Relaxed point defects in Hg2SnSiAs4 (I-4)

Each is one defect in a periodic cell, named by the atoms that it adds and removes. Nearby atoms may have rearranged, and its site needn't be the most stable one. Unless it was free, the lattice is the bulk crystal's, which may come from another functional.

One Sn vacancy (As32Hg16Si8Sn7), relaxed in r2SCAN+rVV10:
63
Lattice="-11.9903 0 0 0 -11.9903 0 17.9854 17.9854 11.5198" pbc="T T T"
Sn -2.997 -8.986 0.019
Hg 0 -5.995 0
Sn -8.993 -3.005 0.019
Hg -5.995 0 0
Hg 0 0 0.054
As -7.614 -7.367 1.531
As -4.377 -4.623 1.531
As -1.6 -7.375 1.574
As 1.6 -4.615 1.574
As -7.637 -1.363 1.562
As -1.603 -1.43 1.556
As -4.353 1.363 1.562
As 1.603 1.43 1.556
Si -2.976 -5.96 2.919
Si 2.976 -6.03 2.919
Hg -5.997 -3.001 2.895
Si -2.913 0.014 2.923
Si 2.913 -0.014 2.923
Hg -5.993 3.001 2.895
Hg 0.177 -2.887 3.029
Hg -0.177 2.887 3.029
As 4.335 -4.592 4.249
As -4.344 -1.382 4.23
As 4.344 1.382 4.23
As -4.335 4.592 4.249
As -1.589 -4.557 4.259
As 1.589 4.557 4.259
As 1.343 -1.011 4.415
As -1.343 1.011 4.415
Hg 2.817 -2.851 5.629
Hg -2.817 2.851 5.629
Sn 5.995 0 5.74
Sn 0 5.995 5.78
Sn 5.995 5.995 5.76
Hg 2.851 2.817 5.89
Hg 9.14 9.173 5.89
As 1.011 1.343 7.105
As 10.979 10.647 7.105
As 7.433 1.589 7.261
As 4.592 4.335 7.271
As 10.608 4.344 7.289
As 1.382 7.647 7.289
As 7.398 7.655 7.271
As 4.557 10.402 7.261
Hg 9.103 11.813 8.491
Hg 2.887 12.167 8.491
Si 12.004 2.913 8.596
Si 6.03 2.976 8.601
Hg 3.001 5.993 8.624
Hg 8.989 5.997 8.624
Si 5.96 9.014 8.601
Si 11.976 9.077 8.596
As 7.375 10.39 9.946
As 4.615 13.59 9.946
As 7.367 4.377 9.989
As 13.353 4.353 9.958
As 4.623 7.614 9.989
As 10.627 7.637 9.958
As 13.421 10.387 9.964
As 10.56 13.593 9.964
Sn 8.986 8.993 11.501
Hg 11.99 11.99 11.465
Sn 14.995 14.987 11.501
